Relaxed structures: AuSbS2

One point defect at a time was put into AuSbS2: S vacancy (3-fold site); S vacancy (2-fold site); Sb-on-S antisite (2-fold site). The perfect cell has 32 atoms. Its lattice was held, and the atoms relaxed.

A neutral S vacancy (3-fold site) in AuSbS2 (P-1), 32-atom cell, relaxed in PBEsol:
31
Lattice="0.0001 8.5907 0.0014 8.5601 2.1478 0.5697 -0.4432 4.2935 -11.0706" pbc="T T T"
S 6.805 9.75 -9.585
Sb 4.837 11.331 -9.459
Sb 4.825 7.005 -9.367
S 6.633 13.751 -9.342
S 2.925 5.365 -9.153
S 3.054 9.529 -9.12
Au -0.236 7.776 -8.461
Au -0.311 11.733 -8.313
S 4.997 11.742 -7.024
S 5.013 7.386 -6.921
Sb 3.137 4.827 -6.758
S 1.247 7.481 -6.746
Sb 3.201 9.135 -6.681
S 1.321 11.62 -6.735
Au -0.191 4.181 -5.454
Au 8.291 10.86 -4.983
S 6.74 3.461 -3.783
Sb 4.911 5.95 -3.806
Sb 4.92 10.253 -3.684
S 6.908 7.518 -3.573
S 3.061 7.679 -3.622
S 3.049 3.309 -3.423
Au 8.386 3.521 -2.201
Au 8.255 6.48 -1.99
S 4.895 5.584 -1.355
S 5.151 9.624 -1.316
S 1.467 1.293 -1.188
Sb 3.248 8.019 -1.191
Sb 3.116 3.742 -0.971
Au 0.665 4.162 -0.168
Au 8.54 2.176 0.562

A neutral S vacancy (2-fold site) in AuSbS2 (P-1), 32-atom cell, relaxed in PBEsol:
31
Lattice="0.0001 8.5907 0.0014 8.5601 2.1478 0.5697 -0.4432 4.2935 -11.0706" pbc="T T T"
Au 7.99 10.818 -10.442
S 6.66 13.571 -9.486
Sb 4.834 6.717 -9.355
S 6.547 9.42 -9.296
S 2.925 5.134 -9.107
Sb 4.421 10.721 -8.941
Au -0.315 11.595 -8.398
Au 8.216 9.715 -7.756
S 5.019 7.178 -6.919
S 1.347 7.436 -6.802
S 1.294 11.45 -6.771
S 5.054 11.809 -6.841
Sb 3.046 4.749 -6.672
Sb 3.347 9.022 -6.697
Au -0.194 4.18 -5.604
Au -0.148 8.694 -5.592
S 6.892 3.53 -3.868
S 6.936 7.727 -3.91
Sb 4.977 6.092 -3.816
Sb 5.019 10.355 -3.813
S 3.132 3.406 -3.57
S 3.184 7.85 -3.549
Au -0.098 1.226 -2.789
Au 8.432 7.574 -2.198
S 5.153 5.624 -1.403
S 5.179 9.948 -1.335
Sb 3.33 3.9 -1.167
S 1.448 1.384 -1.115
S 1.426 5.619 -1.102
Sb 3.345 8.248 -1.109
Au 8.555 10.72 0.539

A neutral Sb-on-S antisite (2-fold site) in AuSbS2 (P-1), 32-atom cell, relaxed in PBEsol:
32
Lattice="0.0001 8.5907 0.0014 8.5601 2.1478 0.5697 -0.4432 4.2935 -11.0706" pbc="T T T"
Au -0.337 4.393 -11.002
S 6.613 9.382 -9.365
Sb 4.728 11.205 -9.377
S 6.852 13.626 -9.4
Sb 4.894 6.725 -9.284
Sb 2.236 9.605 -9.269
S 3.033 5.039 -9.03
Au 0.054 11.381 -8.435
Au 8.192 9.492 -7.705
S 4.985 7.286 -6.893
S 5.032 11.502 -6.909
Sb 3.241 4.585 -6.551
S 1.152 7.085 -6.565
Sb 3.033 8.834 -6.61
S 1.365 11.439 -6.529
Au -0.222 4.234 -5.659
Au 8.319 10.691 -4.894
S 6.851 7.788 -4.04
S 6.908 3.566 -3.823
Sb 4.939 6.121 -3.818
Sb 5.003 10.42 -3.792
S 3.139 3.467 -3.614
S 3.159 7.871 -3.505
Au -0.081 1.304 -2.737
Au 8.424 7.619 -2.393
S 5.162 5.685 -1.391
S 1.357 5.65 -1.26
S 5.197 9.996 -1.331
S 1.505 1.483 -1.097
Sb 3.31 4.008 -1.119
Sb 3.361 8.312 -1.071
Au 8.468 6.425 0.477
